Relaxed structures from a DFT study of these cases:
- Ti in place of one Nb atom in the top plane of the Nb(110) surface
- Ti in place of one Nb atom 2.2 Å below the Nb(110) surface
- Ti in place of one Nb atom 4.6 Å below the Nb(110) surface

They can include metastable forms, forms that only their symmetry keeps from distorting, and reference structures, such as a clean host or a free molecule. Many lattices were held, and may come from another functional. Learned potentials proposed many of the starting structures, and made any amorphous part.

A slab (47 Nb and 1 Ti atoms), relaxed in rev-vdW-DF2 with the first 16 atoms held:
48
Lattice="8.0564 0 0 -2.6855 7.5957 0 0 0 25.1" pbc="T T F"
Nb 4.028 0 5.5
Nb 6.714 0.949 5.5
Nb 1.343 1.899 5.5
Nb 4.028 2.848 5.5
Nb -1.343 3.798 5.5
Nb 1.343 4.747 5.5
Nb 4.028 5.697 5.5
Nb -1.343 6.646 5.5
Nb 0 0 7.826
Nb 2.686 0.949 7.826
Nb 5.371 1.899 7.826
Nb 0 2.848 7.826
Nb 2.686 3.798 7.826
Nb 5.371 4.747 7.826
Nb 0 5.697 7.826
Nb 2.686 6.646 7.826
Nb 4.029 0 10.148
Nb -1.342 3.798 10.148
Nb 6.716 0.948 10.151
Nb 1.343 1.898 10.153
Nb 4.028 2.848 10.152
Nb 1.343 4.747 10.153
Nb 4.029 5.697 10.152
Nb -1.344 6.647 10.151
Nb 2.682 0.948 12.477
Nb 5.371 1.898 12.469
Nb 0.003 2.842 12.477
Nb 2.687 3.796 12.467
Nb 5.37 4.749 12.477
Nb 0.002 5.694 12.47
Nb 2.691 6.643 12.477
Nb -2.684 7.594 12.485
Nb 6.712 0.949 14.809
Nb 1.341 1.889 14.821
Nb 4.032 2.844 14.8
Nb -1.34 3.794 14.797
Nb 1.343 4.745 14.8
Nb 4.035 5.699 14.822
Nb -1.336 6.64 14.809
Nb 1.345 7.592 14.797
Nb 2.728 0.973 17.035
Nb 5.384 1.889 17.037
Nb 0.015 2.891 17.036
Nb 5.362 4.698 17.035
Nb -0.006 5.701 17.037
Nb 2.649 6.617 17.035
Ti -2.683 7.593 17.019
Nb 2.689 3.795 17.055

A slab (47 Nb and 1 Ti atoms), relaxed in rev-vdW-DF2 with the first 16 atoms held:
48
Lattice="8.0564 0 0 -2.6855 7.5957 0 0 0 25.1" pbc="T T F"
Nb 4.028 0 5.5
Nb 6.714 0.949 5.5
Nb 1.343 1.899 5.5
Nb 4.028 2.848 5.5
Nb -1.343 3.798 5.5
Nb 1.343 4.747 5.5
Nb 4.028 5.697 5.5
Nb -1.343 6.646 5.5
Nb 0 0 7.826
Nb 2.686 0.949 7.826
Nb 5.371 1.899 7.826
Nb 0 2.848 7.826
Nb 2.686 3.798 7.826
Nb 5.371 4.747 7.826
Nb 0 5.697 7.826
Nb 2.686 6.646 7.826
Nb 4.025 0.002 10.147
Nb -1.339 3.795 10.147
Nb 6.714 0.947 10.156
Nb 1.343 1.899 10.15
Nb 4.029 2.85 10.156
Nb 1.345 4.748 10.156
Nb 4.029 5.696 10.151
Nb -1.344 6.645 10.156
Nb 2.679 0.953 12.478
Nb 5.372 1.897 12.469
Nb 0.008 2.841 12.478
Nb 2.706 3.823 12.491
Nb 5.379 4.74 12.463
Nb 0.001 5.695 12.469
Nb 2.68 6.649 12.463
Nb 5.352 7.566 12.491
Nb 6.71 0.945 14.799
Nb 1.344 1.896 14.801
Nb 4.033 2.845 14.799
Nb 6.692 3.81 14.797
Nb 1.343 4.748 14.799
Ti 4.029 5.693 14.814
Nb -1.341 6.638 14.799
Nb 1.366 7.576 14.797
Nb 2.691 0.942 17.012
Nb -0.005 2.848 17.012
Nb 2.721 3.844 17.005
Nb 5.335 7.54 17.004
Nb 5.371 1.894 17.052
Nb 5.385 4.733 17.061
Nb -0.001 5.692 17.052
Nb 2.671 6.652 17.061

A slab (47 Nb and 1 Ti atoms), relaxed in rev-vdW-DF2 with the first 16 atoms held:
48
Lattice="8.0564 0 0 -2.6855 7.5957 0 0 0 25.1" pbc="T T F"
Nb 4.028 0 5.5
Nb 6.714 0.949 5.5
Nb 1.343 1.899 5.5
Nb 4.028 2.848 5.5
Nb -1.343 3.798 5.5
Nb 1.343 4.747 5.5
Nb 4.028 5.697 5.5
Nb -1.343 6.646 5.5
Nb 0 0 7.826
Nb 2.686 0.949 7.826
Nb 5.371 1.899 7.826
Nb 0 2.848 7.826
Nb 2.686 3.798 7.826
Nb 5.371 4.747 7.826
Nb 0 5.697 7.826
Nb 2.686 6.646 7.826
Nb 6.715 0.949 10.142
Nb 1.343 1.899 10.147
Nb 4.028 2.849 10.142
Nb 4.029 5.697 10.148
Nb 4.042 0.018 10.167
Nb 6.701 3.779 10.167
Nb 1.343 4.747 10.154
Nb -1.342 6.646 10.154
Nb 8.021 0.024 12.466
Nb 2.68 0.943 12.465
Ti 5.371 1.897 12.481
Nb 0.007 2.851 12.465
Nb 2.722 3.771 12.466
Nb 5.373 4.753 12.465
Nb 0 5.695 12.46
Nb 2.684 6.637 12.465
Nb 4.039 0.011 14.778
Nb 6.717 0.944 14.805
Nb 1.343 1.895 14.79
Nb 4.026 2.847 14.805
Nb 6.704 3.78 14.778
Nb 1.342 4.745 14.788
Nb 4.029 5.693 14.79
Nb -1.341 6.642 14.788
Nb 2.687 0.942 17.028
Nb 5.372 1.894 17.043
Nb 0 2.847 17.028
Nb 2.686 3.793 17.04
Nb 5.375 4.744 17.028
Nb 0 5.692 17.031
Nb 2.683 6.642 17.028
Nb 5.371 7.592 17.04
